Relaxed point defects in Li2Si2GaInTe2Se6 (P1)

Each is one defect in a periodic cell, named by the atoms that it adds and removes. Nearby atoms may have rearranged, and its site needn't be the most stable one. Unless it was free, the lattice is the bulk crystal's, which may come from another functional.

Ga in place of one Li atom (Ga5In4Li7Se24Si8Te8, charge +2), relaxed in r2SCAN+rVV10:
56
Lattice="11.8831 0.0019 0.0007 5.6276 -0.0232 10.6562 5.9256 -11.5451 0.0006" pbc="T T T"
Si 9.024 -8.505 0.037
Si 9.064 -2.741 0.026
Li 5.933 -0.002 0.002
Ga 5.969 -11.483 0.115
Si 15.032 -8.56 0.166
Si 3.03 -2.685 0.177
Se 16.256 -7.134 1.439
Se 10.362 -1.334 1.44
Se 10.195 -7.182 1.482
Te 13.59 -4.297 1.536
Se 4.292 -1.324 1.495
Te 7.651 -10.068 1.599
Te 13.632 -10.078 1.578
Te 7.743 -4.213 1.571
Ga 11.827 -8.532 2.713
Ga 5.871 -2.752 2.712
Ga 17.72 -8.495 2.81
Ga 11.89 -2.797 2.808
Se 10.45 -10.137 3.916
Se 13.188 -6.912 3.928
Se 4.544 -4.429 3.886
Se 10.46 -4.39 3.942
Se 7.251 -1.161 3.94
Se 16.397 -10.177 3.953
Se 7.284 -6.935 3.95
Se 13.221 -1.159 3.996
Li 14.756 -2.923 5.146
Si 11.826 -11.387 5.242
Li 8.798 -8.623 5.206
Li 14.711 -8.614 5.156
Li 8.771 -2.871 5.168
Si 17.781 -11.393 5.311
Si 5.913 -5.627 5.271
Si 11.859 -5.618 5.285
Se 18.985 -9.953 6.614
Se 12.981 -9.914 6.551
Se 7.098 -4.19 6.584
Se 13.049 -4.181 6.594
Te 4.689 -1.482 6.705
Te 10.585 -7.188 6.777
Te 16.553 -7.223 6.76
Te 10.57 -1.439 6.777
In 20.554 -11.525 7.942
In 14.603 -11.341 7.957
In 8.667 -5.65 8.048
In 14.635 -5.667 8.02
Se 10.225 -9.898 9.44
Se 16.066 -9.758 9.417
Se 19.262 -7.506 9.393
Se 13.189 -7.37 9.411
Se 16.113 -3.987 9.405
Se 10.016 -3.849 9.406
Se 13.227 -1.599 9.411
Se 7.164 -1.469 9.446
Li 17.493 -5.905 10.617
Li 11.57 -5.686 10.621

Ga in place of one Si atom (Ga5In4Li8Se24Si7Te8, charge -3), loosely relaxed in r2SCAN+rVV10:
56
Lattice="11.8831 0.0019 0.0007 5.6276 -0.0232 10.6562 5.9256 -11.5451 0.0006" pbc="T T T"
Si 9.069 -2.751 0.041
Li 5.948 -0.006 0.028
Si 9.015 -8.533 0.13
Si 3.068 -2.773 0.124
Li 11.911 -0.001 0.125
Si 15.043 -8.504 0.154
Se 10.29 -7.139 1.462
Se 16.278 -7.102 1.463
Te 7.624 -4.254 1.469
Te 13.57 -4.324 1.522
Se 4.339 -1.42 1.477
Se 10.247 -1.382 1.471
Te 7.7 -10.064 1.644
Te 13.598 -9.999 1.576
Ga 11.821 -2.77 2.719
Ga 5.9 -8.531 2.764
Ga 11.855 -8.45 2.776
Ga 5.868 -2.817 2.76
Se 10.358 -4.435 3.769
Se 10.484 -10.151 3.915
Se 16.362 -10.059 3.916
Se 7.357 -6.904 3.868
Se 7.262 -1.173 3.937
Se 13.248 -1.237 3.859
Se 4.545 -4.451 4.012
Se 13.193 -6.867 4.082
Li 8.827 -2.872 5.127
Li 8.771 -8.645 5.183
Li 14.618 -2.925 5.202
Si 11.846 -11.392 5.274
Ga 17.788 -11.415 5.29
Li 14.836 -8.544 5.317
Si 5.995 -5.733 5.307
Si 11.737 -5.46 5.272
Se 7.141 -4.175 6.544
Se 12.601 -3.832 6.529
Se 12.971 -9.913 6.593
Se 19.096 -9.944 6.673
Te 4.712 -1.487 6.75
Te 10.575 -7.158 6.751
Te 10.491 -1.481 6.8
Te 16.94 -7.392 6.857
In 14.521 -5.72 7.519
In 14.585 -11.416 8.024
In 20.655 -11.417 8.034
In 8.644 -5.673 8.038
Se 13.299 -7.406 9.439
Se 15.98 -4.022 9.356
Se 13.259 -1.525 9.446
Se 10.207 -9.765 9.519
Se 16.061 -9.812 9.508
Se 19.203 -7.393 9.5
Se 10.101 -4.029 9.476
Se 7.255 -1.592 9.499
Li 11.618 -5.871 10.56
Li 17.416 -5.778 10.554

Ga in place of one In atom (Ga5In3Li8Se24Si8Te8, charge -2), relaxed in r2SCAN+rVV10:
56
Lattice="11.8831 0.0019 0.0007 5.6276 -0.0232 10.6562 5.9256 -11.5451 0.0006" pbc="T T T"
Li 5.958 -5.791 0.004
Si 9.016 -8.517 0.104
Si 15.011 -8.505 0.1
Li 11.883 -5.763 0.11
Si 3.136 -2.733 0.128
Si 9.04 -2.714 0.064
Te 7.645 -10.049 1.546
Te 13.557 -10.009 1.516
Se 10.252 -7.176 1.498
Se 16.193 -7.089 1.49
Te 7.705 -4.29 1.533
Se 4.404 -1.367 1.452
Se 10.288 -1.357 1.456
Te 13.632 -4.217 1.614
Ga 5.853 -8.522 2.701
Ga 5.937 -2.791 2.716
Ga 11.78 -8.587 2.779
Ga 11.841 -2.675 2.768
Se 16.316 -10.188 3.772
Se 7.277 -6.962 3.937
Se 4.555 -4.403 3.946
Se 10.479 -4.373 3.914
Se 7.319 -1.168 3.877
Se 10.457 -10.231 4.01
Se 13.168 -6.942 3.963
Se 13.181 -1.089 4.049
Li 14.72 -8.676 5.115
Li 8.765 -2.875 5.156
Si 11.869 -11.533 5.314
Si 17.676 -11.251 5.278
Li 8.693 -8.745 5.257
Si 5.93 -5.669 5.272
Si 11.832 -5.607 5.286
Li 14.782 -2.809 5.254
Se 13.05 -9.994 6.555
Se 18.615 -9.73 6.585
Se 7.143 -4.257 6.597
Se 12.973 -4.128 6.583
Te 16.514 -7.251 6.739
Te 10.55 -1.404 6.719
Te 10.612 -7.251 6.757
Te 4.879 -1.61 6.819
Ga 20.611 -11.326 7.708
In 14.646 -5.596 7.991
In 14.6 -11.428 8.054
In 8.725 -5.701 8.067
Se 13.405 -1.533 9.337
Se 10.082 -9.733 9.44
Se 13.243 -7.358 9.417
Se 10.16 -3.982 9.45
Se 16.064 -9.776 9.466
Se 19.154 -7.311 9.503
Se 16.116 -4.036 9.515
Se 7.304 -1.606 9.475
Li 23.368 -11.528 10.596
Li 11.677 -0.098 10.553

Si in place of one Se atom (Ga4In4Li8Se23Si9Te8, charge -2), loosely relaxed in r2SCAN+rVV10:
56
Lattice="11.8831 0.0019 0.0007 5.6276 -0.0232 10.6562 5.9256 -11.5451 0.0006" pbc="T T T"
Li 5.943 -5.81 0.048
Li 11.783 -0.023 0.029
Si 9.038 -8.558 0.099
Si 14.961 -8.479 0.066
Si 3.125 -2.774 0.106
Si 8.841 -2.866 0.192
Se 10.315 -7.163 1.409
Se 16.158 -7.118 1.411
Te 13.595 -10.053 1.492
Te 7.618 -10.024 1.51
Te 13.609 -4.301 1.533
Se 4.424 -1.484 1.468
Se 10.22 -1.459 1.497
Te 7.623 -4.739 1.984
Ga 11.852 -8.544 2.691
Ga 11.826 -2.767 2.711
Ga 5.97 -8.318 2.816
Ga 5.839 -2.98 2.816
Se 16.416 -10.151 3.751
Se 10.501 -10.189 3.882
Si 7.387 -6.741 3.916
Se 7.232 -1.253 3.922
Se 13.215 -1.176 3.944
Se 13.211 -6.959 3.968
Se 10.52 -4.411 3.98
Se 16.238 -4.311 4.157
Li 8.957 -8.512 4.988
Si 17.788 -11.288 5.144
Li 14.821 -8.664 5.091
Si 11.865 -11.432 5.243
Li 8.777 -2.896 5.201
Si 5.924 -5.586 5.269
Si 11.886 -5.647 5.32
Li 14.669 -2.749 5.367
Se 19.055 -9.776 6.298
Se 13.107 -9.978 6.501
Te 16.521 -7.201 6.74
Se 13.028 -4.217 6.668
Se 7.055 -4.116 6.686
Te 10.651 -1.343 6.681
Te 10.627 -7.239 6.799
Te 4.638 -1.32 6.831
In 14.627 -11.441 8.033
In 20.4 -11.294 7.979
In 8.67 -5.647 7.998
In 14.681 -5.67 8.085
Se 16.089 -9.789 9.422
Se 10.099 -9.741 9.411
Se 13.239 -7.389 9.434
Se 19.135 -7.379 9.357
Se 10.156 -4.003 9.421
Se 13.248 -1.54 9.408
Se 16.042 -3.978 9.48
Se 7.314 -1.59 9.463
Li 17.504 -5.778 10.58
Li 11.572 -0.082 10.628

Si in place of one Se atom (Ga4In4Li8Se23Si9Te8, charge -1, atomic moments summing to 0.4 μB), loosely relaxed in r2SCAN+rVV10:
56
Lattice="11.8831 0.0019 0.0007 5.6276 -0.0232 10.6562 5.9256 -11.5451 0.0006" pbc="T T T"
Si 9.059 -8.561 0.085
Si 14.957 -8.491 0.077
Si 3.092 -2.749 0.095
Li 11.82 -0.015 0.076
Si 8.99 -2.857 0.175
Se 10.306 -7.168 1.417
Se 16.175 -7.113 1.39
Se 4.348 -1.398 1.445
Te 7.639 -10.011 1.516
Te 13.6 -10.046 1.526
Te 13.608 -4.292 1.536
Se 10.214 -1.462 1.531
Te 7.594 -4.493 1.742
Ga 11.828 -8.55 2.713
Ga 6.013 -8.278 2.778
Ga 5.803 -2.829 2.776
Ga 11.842 -2.792 2.754
Se 16.483 -10.105 3.805
Se 10.474 -10.195 3.908
Si 7.456 -6.686 3.873
Se 7.235 -1.214 3.946
Se 13.219 -1.175 3.946
Se 13.19 -6.954 3.968
Se 10.479 -4.41 3.977
Se 4.393 -4.294 4.051
Li 14.8 -8.666 5.097
Li 8.901 -8.574 5.06
Si 17.791 -11.327 5.193
Si 5.957 -5.524 5.211
Li 8.774 -2.879 5.228
Si 11.846 -11.415 5.268
Si 11.848 -5.661 5.313
Li 14.667 -2.789 5.305
Se 13.089 -9.978 6.532
Se 19.046 -9.916 6.476
Se 13.033 -4.237 6.642
Te 16.577 -7.181 6.668
Se 7.044 -4.084 6.685
Te 10.626 -1.369 6.715
Te 10.589 -7.23 6.818
Te 4.641 -1.392 6.811
In 14.68 -5.719 8.028
In 8.633 -5.637 8.003
In 14.622 -11.438 8.054
In 20.473 -11.428 8.066
Se 10.094 -9.799 9.448
Se 16.111 -9.774 9.401
Se 13.251 -7.407 9.412
Se 19.131 -7.406 9.359
Se 10.116 -3.978 9.406
Se 16.066 -4.035 9.485
Se 13.209 -1.677 9.469
Se 7.272 -1.576 9.458
Li 11.535 -5.833 10.598
Li 17.535 -5.833 10.618
Li 11.574 -0.057 10.651

Si in place of one Te atom (Ga4In4Li8Se24Si9Te7, charge -2), loosely relaxed in r2SCAN+rVV10:
56
Lattice="11.8831 0.0019 0.0007 5.6276 -0.0232 10.6562 5.9256 -11.5451 0.0006" pbc="T T T"
Li 11.845 -11.528 0.024
Li 17.798 -11.515 0.066
Si 14.962 -8.491 0.082
Si 9.022 -8.443 0.067
Si 3.083 -2.72 0.092
Si 9.025 -2.739 0.091
Se 10.301 -7.108 1.43
Se 16.231 -7.117 1.424
Te 7.671 -9.982 1.546
Te 13.606 -10.024 1.545
Te 7.644 -4.294 1.503
Se 4.317 -1.361 1.493
Se 10.257 -1.386 1.458
Te 13.6 -4.242 1.565
Ga 5.889 -8.483 2.727
Ga 11.846 -8.486 2.742
Ga 5.884 -2.775 2.706
Ga 11.756 -2.813 2.783
Se 10.468 -10.166 3.893
Se 16.407 -10.12 3.934
Se 4.563 -4.412 3.94
Se 13.164 -1.139 3.911
Se 7.283 -6.95 4.009
Se 13.17 -6.893 3.965
Se 10.448 -4.416 4.01
Se 7.268 -1.196 3.964
Li 14.679 -8.583 5.134
Li 14.719 -2.866 5.082
Si 11.832 -11.399 5.245
Li 8.762 -2.942 5.223
Si 17.789 -11.364 5.265
Li 9 -8.518 5.313
Si 5.946 -5.612 5.324
Si 11.713 -5.785 5.467
Se 19.029 -9.942 6.549
Se 13.068 -4.153 6.489
Se 13.015 -9.96 6.564
Se 7.135 -4.264 6.688
Te 4.631 -1.442 6.721
Si 10.804 -7.361 6.83
Te 16.489 -7.189 6.758
Te 10.593 -1.402 6.751
In 9.012 -5.885 7.794
In 14.595 -11.416 8.036
In 20.567 -11.412 8.047
In 14.536 -5.618 7.986
Se 13.146 -7.404 9.303
Se 16.054 -9.755 9.43
Se 19.231 -7.316 9.405
Se 16.041 -4.001 9.426
Se 10.076 -3.919 9.399
Se 13.216 -1.577 9.426
Se 10.137 -9.781 9.464
Se 7.248 -1.539 9.461
Li 11.5 -5.772 10.485
Li 17.556 -5.792 10.612

Si in place of one Te atom (Ga4In4Li8Se24Si9Te7, charge -1, atomic moments summing to 0.4 μB), loosely relaxed in r2SCAN+rVV10:
56
Lattice="11.8831 0.0019 0.0007 5.6276 -0.0232 10.6562 5.9256 -11.5451 0.0006" pbc="T T T"
Li 11.853 -11.53 0.01
Li 17.8 -11.538 0.036
Si 9.015 -8.478 0.071
Si 14.967 -8.487 0.081
Si 3.099 -2.728 0.084
Si 9.04 -2.734 0.108
Se 10.269 -7.116 1.418
Te 7.666 -10.008 1.541
Te 13.591 -10.014 1.541
Se 16.235 -7.138 1.452
Te 7.663 -4.263 1.549
Se 4.32 -1.356 1.475
Se 10.275 -1.378 1.475
Te 13.615 -4.247 1.55
Ga 5.895 -8.503 2.74
Ga 11.823 -8.487 2.73
Ga 5.88 -2.749 2.721
Ga 11.804 -2.795 2.757
Se 10.455 -10.177 3.878
Se 16.412 -10.145 3.934
Se 13.19 -6.88 3.907
Se 4.556 -4.405 3.931
Se 13.193 -1.156 3.947
Se 7.297 -6.956 4.008
Se 10.465 -4.398 3.97
Se 7.267 -1.164 3.96
Li 14.684 -8.598 5.104
Li 14.725 -2.889 5.126
Si 11.831 -11.38 5.249
Li 8.821 -8.713 5.239
Li 8.757 -2.915 5.189
Si 17.776 -11.396 5.275
Si 5.943 -5.612 5.304
Si 11.776 -5.708 5.373
Se 13.036 -9.955 6.563
Se 18.966 -9.983 6.615
Si 10.609 -7.296 6.616
Se 13.067 -4.187 6.561
Te 16.492 -7.193 6.734
Se 7.129 -4.244 6.659
Te 4.633 -1.422 6.727
Te 10.581 -1.436 6.75
In 8.967 -5.785 7.864
In 14.601 -11.427 8.034
In 14.612 -5.619 8.04
In 20.573 -11.421 8.075
Se 16.051 -9.743 9.423
Se 13.186 -7.347 9.391
Se 19.231 -7.305 9.407
Se 16.084 -3.968 9.443
Se 10.135 -3.936 9.432
Se 7.264 -1.572 9.435
Se 13.221 -1.592 9.439
Se 10.147 -9.762 9.46
Li 17.553 -5.793 10.617
Li 11.535 -5.747 10.626

Si in place of one Li atom (Ga4In4Li7Se24Si9Te8, charge +3), relaxed in r2SCAN+rVV10:
56
Lattice="11.8831 0.0019 0.0007 5.6276 -0.0232 10.6562 5.9256 -11.5451 0.0006" pbc="T T T"
Li 5.924 -0.008 0.007
Si 5.967 -11.485 0.126
Si 15.05 -8.571 0.217
Si 3.005 -2.683 0.229
Se 16.281 -7.132 1.444
Se 10.453 -1.293 1.39
Se 10.149 -7.225 1.495
Te 13.568 -4.317 1.541
Se 4.275 -1.316 1.52
Te 7.598 -10.11 1.58
Te 13.639 -10.093 1.603
Te 7.793 -4.164 1.579
Ga 11.821 -8.539 2.721
Ga 5.873 -2.749 2.717
Ga 17.696 -8.493 2.86
Ga 11.938 -2.803 2.869
Se 10.417 -10.135 3.897
Se 7.303 -6.94 3.941
Se 13.182 -6.899 3.909
Se 4.553 -4.451 3.856
Se 10.455 -4.373 3.95
Se 7.262 -1.15 3.92
Se 16.385 -10.187 3.982
Se 13.245 -1.15 4.037
Li 14.779 -2.956 5.14
Si 11.811 -11.386 5.204
Li 8.799 -8.617 5.227
Li 14.7 -8.593 5.155
Li 8.765 -2.86 5.175
Si 17.779 -11.393 5.339
Si 5.918 -5.634 5.258
Si 11.862 -5.612 5.284
Se 12.942 -9.895 6.519
Se 18.993 -9.958 6.642
Se 7.099 -4.199 6.574
Se 13.049 -4.174 6.594
Te 4.716 -1.499 6.675
Te 10.579 -7.167 6.784
Te 16.566 -7.223 6.762
Te 10.55 -1.431 6.804
In 14.594 -11.276 7.913
In 14.639 -0.037 7.892
In 14.637 -5.669 8.006
In 8.656 -5.648 8.051
Se 16.07 -9.755 9.415
Se 19.319 -7.578 9.376
Se 13.17 -7.371 9.392
Se 16.139 -3.985 9.38
Se 9.953 -3.784 9.39
Se 13.22 -1.595 9.394
Se 10.306 -9.999 9.492
Se 7.084 -1.368 9.501
Li 17.469 -5.959 10.595
Li 11.584 -5.641 10.609
Si 14.701 -2.761 10.624
Si 14.637 -8.531 10.655

Si in place of one In atom (Ga4In3Li8Se24Si9Te8, charge +1), loosely relaxed in r2SCAN+rVV10:
56
Lattice="11.8831 0.0019 0.0007 5.6276 -0.0232 10.6562 5.9256 -11.5451 0.0006" pbc="T T T"
Li 11.873 -5.77 0.035
Si 14.883 -8.564 0.079
Si 9.034 -8.515 0.089
Si 3.105 -2.725 0.086
Si 9.142 -2.665 0.063
Se 16.238 -7.251 1.37
Se 4.341 -1.316 1.406
Te 7.662 -10.081 1.499
Se 10.246 -7.144 1.463
Te 13.643 -4.263 1.548
Te 7.664 -4.137 1.456
Se 10.33 -1.312 1.462
Te 13.601 -10.085 1.609
Ga 5.917 -8.577 2.719
Ga 11.794 -8.525 2.73
Ga 11.852 -2.765 2.718
Ga 5.85 -2.704 2.709
Se 7.265 -6.927 3.92
Se 4.531 -4.386 3.891
Se 10.473 -4.38 3.919
Se 10.411 -10.139 3.951
Se 13.18 -6.937 3.956
Se 13.254 -1.19 3.972
Se 16.513 -10.166 4.073
Se 7.174 -1.162 4.066
Li 8.764 -8.615 5.224
Li 14.712 -8.642 5.166
Si 5.91 -5.615 5.244
Li 8.785 -2.882 5.171
Li 14.729 -2.917 5.182
Si 11.787 -11.316 5.324
Si 11.841 -5.617 5.278
Si 17.849 -11.499 5.353
Se 13.025 -9.925 6.622
Se 7.072 -4.171 6.577
Se 13.054 -4.203 6.602
Te 16.546 -7.214 6.723
Se 19.131 -10.133 6.794
Te 10.558 -7.184 6.767
Te 10.583 -1.486 6.798
Te 4.512 -1.311 6.868
In 14.622 -11.418 8.044
In 14.64 -5.681 8.047
Si 20.588 -11.425 8.067
In 8.652 -5.63 8.054
Se 21.85 -9.912 9.292
Se 13.405 -1.417 9.274
Se 16.079 -9.727 9.4
Se 13.212 -7.374 9.429
Se 19.117 -7.377 9.416
Se 10.14 -3.991 9.443
Se 16.112 -3.983 9.417
Se 7.29 -1.62 9.382
Li 17.506 -11.517 10.596
Li 11.57 -5.795 10.642
Li 5.655 -0.054 10.579

In in place of one Se atom (Ga4In5Li8Se23Si8Te8, charge +1), loosely relaxed in r2SCAN+rVV10:
56
Lattice="11.8831 0.0019 0.0007 5.6276 -0.0232 10.6562 5.9256 -11.5451 0.0006" pbc="T T T"
Si 3.149 -2.747 0.033
Si 14.763 -8.788 0.145
Si 9.05 -8.551 0.099
Si 9.016 -2.661 0.118
Li 5.948 -0.029 0.063
Li 11.007 -4.994 1.085
Se 16.001 -7.239 1.365
Te 7.632 -10.055 1.519
Se 10.385 -7.331 1.48
Te 7.656 -4.256 1.507
Te 13.654 -4.263 1.488
Se 4.322 -1.387 1.456
Se 10.315 -1.326 1.484
Te 13.643 -10.325 1.76
Ga 5.8 -8.514 2.619
Ga 5.851 -2.794 2.72
Ga 11.989 -2.635 2.728
Ga 11.9 -8.702 2.81
Se 4.474 -4.471 3.84
Se 10.624 -4.357 3.828
Se 13.27 -6.999 3.928
Se 7.215 -6.947 3.857
Se 10.446 -10.239 4.002
Se 16.429 -10.117 3.99
Se 7.229 -1.23 3.997
Se 13.31 -1.041 4.01
Li 8.972 -2.824 5.019
Li 8.877 -8.53 5.083
Li 14.799 -2.87 5.11
Li 14.711 -8.678 5.242
Si 5.951 -5.569 5.183
Si 11.948 -5.644 5.226
Si 11.833 -11.461 5.336
Si 17.834 -11.292 5.323
Se 7.175 -4.051 6.321
Se 13.145 -4.19 6.524
Se 13.016 -9.995 6.631
Se 19.157 -9.866 6.625
Te 10.604 -7.112 6.719
Te 16.61 -7.13 6.823
Te 4.674 -1.537 6.794
Te 10.699 -1.399 6.758
In 8.577 -5.53 7.93
In 14.661 -11.451 8.018
In 20.639 -11.489 8.057
In 14.633 -5.596 8.13
In 18.877 -7.647 8.906
Se 10.164 -3.975 9.344
Se 10.101 -9.77 9.447
Se 16.127 -9.782 9.448
Se 13.257 -7.381 9.436
Se 7.321 -1.608 9.385
Se 13.201 -1.564 9.423
Se 16.089 -3.94 9.518
Li 11.448 -5.859 10.624
Li 5.647 -0.055 10.593

In in place of one Se atom (Ga4In5Li8Se23Si8Te8, charge +3), loosely relaxed in r2SCAN+rVV10:
56
Lattice="11.8831 0.0019 0.0007 5.6276 -0.0232 10.6562 5.9256 -11.5451 0.0006" pbc="T T T"
Si 9.145 -2.798 0.03
Si 8.914 -8.484 0.094
Si 14.878 -8.51 0.062
Si 3.12 -2.711 0.12
Li 11.893 -5.769 0.165
Te 7.521 -4.236 1.395
Se 4.335 -1.288 1.436
Te 13.53 -10.058 1.499
Se 16.166 -7.218 1.504
Se 10.234 -1.394 1.455
Se 10.133 -7.148 1.608
Te 13.689 -4.257 1.627
Te 7.682 -10.091 1.656
Ga 17.332 -9.104 2.346
Ga 11.874 -2.697 2.641
Ga 5.885 -2.62 2.727
Ga 11.8 -8.599 2.795
In 8.368 -5.94 3.596
Se 4.68 -4.426 3.832
Se 10.495 -10.271 3.937
Se 13.145 -6.928 3.935
Se 16.226 -10.371 4.017
Se 13.195 -1.176 3.997
Se 7.337 -1.14 3.96
Se 10.49 -4.24 4.09
Li 8.754 -8.967 5.11
Li 14.736 -2.959 5.122
Li 14.73 -8.588 5.175
Si 17.767 -11.459 5.347
Si 11.896 -11.43 5.325
Si 11.847 -5.669 5.323
Si 6.133 -5.388 5.282
Li 8.842 -2.65 5.359
Se 18.927 -9.962 6.617
Se 13.016 -9.927 6.619
Te 10.312 -7.195 6.576
Te 16.781 -7.17 6.57
Se 13.063 -4.278 6.633
Se 7.15 -3.968 6.72
Te 4.646 -1.466 6.742
Te 10.65 -1.416 6.953
In 20.571 -11.444 8.025
In 14.793 -5.719 7.973
In 14.618 -11.348 8.095
In 8.634 -5.578 8.135
Se 13.211 -7.34 9.343
Se 10.088 -9.729 9.434
Se 19.08 -7.323 9.439
Se 16.203 -4.07 9.446
Se 13.293 -1.695 9.377
Se 7.301 -1.589 9.429
Se 16.055 -9.643 9.5
Se 10.167 -3.988 9.488
Li 11.577 -0.068 10.533
Li 11.475 -5.919 10.588
Li 17.471 -0.075 10.601

In in place of one Se atom (Ga4In5Li8Se23Si8Te8, charge +5), relaxed in r2SCAN+rVV10:
56
Lattice="11.8831 0.0019 0.0007 5.6276 -0.0232 10.6562 5.9256 -11.5451 0.0006" pbc="T T T"
Si 15.005 -8.57 0.029
Li 12.06 -5.789 0.001
Si 9.194 -2.697 0.052
Te 7.431 -4.153 1.271
Se 4.297 -1.326 1.335
Te 13.651 -10.194 1.402
Te 7.756 -10.116 1.534
Se 16.141 -7.227 1.494
Te 13.715 -4.256 1.493
Se 10.266 -1.341 1.531
Ga 12.081 -2.557 2.516
Ga 17.641 -8.759 2.553
Ga 5.712 -2.679 2.724
Ga 12.368 -8.927 3.198
In 8.488 -5.185 3.614
Se 4.476 -4.505 3.81
Se 7.237 -1.195 3.845
Se 10.503 -10.224 3.883
Se 13.318 -6.87 3.864
Se 13.345 -1.08 3.95
Se 16.383 -10.251 3.972
Se 7.095 -7.299 4.15
Se 10.79 -4.197 4.053
Li 14.751 -2.919 5.128
Li 9.024 -2.416 5.129
Li 14.872 -8.596 5.217
Si 11.827 -11.517 5.262
Si 17.859 -11.392 5.299
Li 8.891 -8.863 5.285
Si 5.769 -5.664 5.272
Si 11.972 -5.743 5.371
Se 7.425 -4.304 6.12
Se 13.075 -10.031 6.458
Se 13.067 -4.194 6.612
Se 19.014 -9.985 6.667
Te 10.637 -7.323 6.728
Te 4.695 -1.557 6.742
Te 16.597 -7.213 6.894
Te 10.783 -1.441 6.871
In 14.615 -11.527 7.914
In 20.649 -11.483 8.017
In 8.748 -5.719 8.009
In 14.689 -5.585 8.036
Se 15.967 -9.625 9.292
Se 10.179 -3.969 9.304
Se 7.262 -1.654 9.306
Se 10.205 -9.763 9.375
Se 19.177 -7.415 9.371
Se 13.055 -7.206 9.361
Se 13.315 -1.673 9.396
Se 16.193 -4.083 9.536
Si 14.178 -8.82 10.298
Li 11.518 -0.042 10.471
Li 11.266 -5.881 10.598
Si 8.75 -2.759 10.621
Li 17.49 -0.101 10.552

In in place of one Se atom (Ga4In5Li8Se23Si8Te8, charge -1), relaxed in r2SCAN+rVV10:
56
Lattice="11.8831 0.0019 0.0007 5.6276 -0.0232 10.6562 5.9256 -11.5451 0.0006" pbc="T T T"
Li 11.904 -11.532 0.071
Si 9.002 -8.63 0.12
Si 14.801 -8.433 0.052
Si 8.98 -2.67 0.071
Li 11.012 -5.292 0.946
Se 16.234 -7.183 1.418
Te 13.707 -4.315 1.405
Se 4.337 -1.374 1.448
Se 10.321 -1.353 1.409
Te 7.571 -10.178 1.463
Te 7.649 -4.253 1.498
Te 13.679 -10.148 1.623
Se 10.031 -7.424 1.766
Ga 11.953 -2.745 2.614
Ga 5.9 -8.541 2.657
Ga 5.858 -2.779 2.719
Ga 11.856 -8.718 2.765
Se 10.604 -4.419 3.778
Se 16.449 -10.188 3.901
Se 13.218 -7.007 3.877
Se 7.262 -6.946 3.915
Se 4.49 -4.433 3.851
Se 13.287 -1.192 3.925
Se 10.46 -10.272 4.024
Se 7.257 -1.216 3.954
Li 8.898 -2.907 4.986
Li 14.751 -8.677 5.123
Li 8.861 -8.582 5.14
Si 17.838 -11.399 5.226
Si 11.906 -5.685 5.227
Si 5.946 -5.573 5.208
Li 14.807 -2.895 5.164
Si 11.868 -11.486 5.327
Se 7.203 -4.123 6.352
Se 19.053 -9.97 6.525
Se 13.135 -4.246 6.526
Se 13.083 -10.012 6.582
Te 16.587 -7.189 6.713
Te 10.56 -7.112 6.736
Te 10.657 -1.466 6.673
Te 4.688 -1.521 6.829
In 14.704 -11.459 8.013
In 20.6 -11.42 8.026
In 14.667 -5.708 8.064
In 8.461 -5.706 8.184
Se 10.238 -3.916 9.285
Se 16.132 -9.76 9.439
Se 10.051 -9.71 9.396
Se 13.248 -7.422 9.438
Se 7.351 -1.611 9.378
Se 13.184 -1.55 9.379
Se 16.033 -3.996 9.518
In 18.338 -6.871 9.864
Li 11.487 -11.561 10.477
Li 11.497 -5.808 10.561
Si 8.855 -2.774 10.64

In in place of one Se atom (Ga4In5Li8Se23Si8Te8, charge -3), relaxed in r2SCAN+rVV10:
56
Lattice="11.8831 0.0019 0.0007 5.6276 -0.0232 10.6562 5.9256 -11.5451 0.0006" pbc="T T T"
Li 6.057 -5.821 0.016
Si 8.686 -8.591 0.099
Si 14.997 -8.494 0.088
Si 9.123 -2.827 0.139
Si 2.979 -2.641 0.105
Li 11.64 -11.395 0.258
In 10.232 -6.739 0.943
Se 16.232 -7.128 1.452
Te 8.193 -4.732 1.521
Te 13.525 -4.306 1.454
Se 3.932 -1.204 1.515
Te 7.467 -10.225 1.599
Te 13.548 -9.841 1.586
Se 10.246 -1.438 1.603
Ga 6.041 -2.703 2.161
Ga 11.855 -8.018 2.625
Ga 17.697 -8.604 2.73
Ga 11.849 -2.819 2.794
Se 10.57 -9.886 3.793
Se 4.672 -4.384 3.833
Se 7.238 -1.045 3.887
Se 16.362 -10.23 4.019
Se 7.261 -7.063 3.953
Se 13.409 -6.848 4.139
Se 10.637 -4.443 4.141
Se 13.224 -1.289 4.094
Li 8.724 -2.814 5.026
Si 11.837 -11.256 5.11
Li 8.755 -8.756 5.17
Si 5.899 -5.643 5.209
Si 17.762 -11.484 5.331
Li 14.779 -8.64 5.321
Li 14.804 -3.149 5.279
Si 12.077 -5.608 5.508
Se 7.148 -4.197 6.514
Se 12.993 -9.924 6.581
Te 4.615 -1.32 6.582
Se 18.974 -10.082 6.652
Te 10.529 -7.208 6.695
Te 16.642 -7.215 6.793
Te 10.544 -1.53 6.768
Se 13.304 -4.412 6.955
In 14.544 -11.467 7.986
In 8.781 -5.571 8.019
In 14.545 -0.084 8.157
In 14.997 -6.011 8.763
Se 16.06 -3.497 9.077
Se 12.89 -7.618 9.263
Se 7.174 -1.677 9.28
Se 10.07 -9.851 9.427
Se 19.248 -7.325 9.359
Se 15.869 -9.817 9.462
Se 10.137 -3.936 9.559
Se 13.111 -1.557 9.807
Li 17.703 -5.27 9.966
Li 17.396 -0.157 10.652
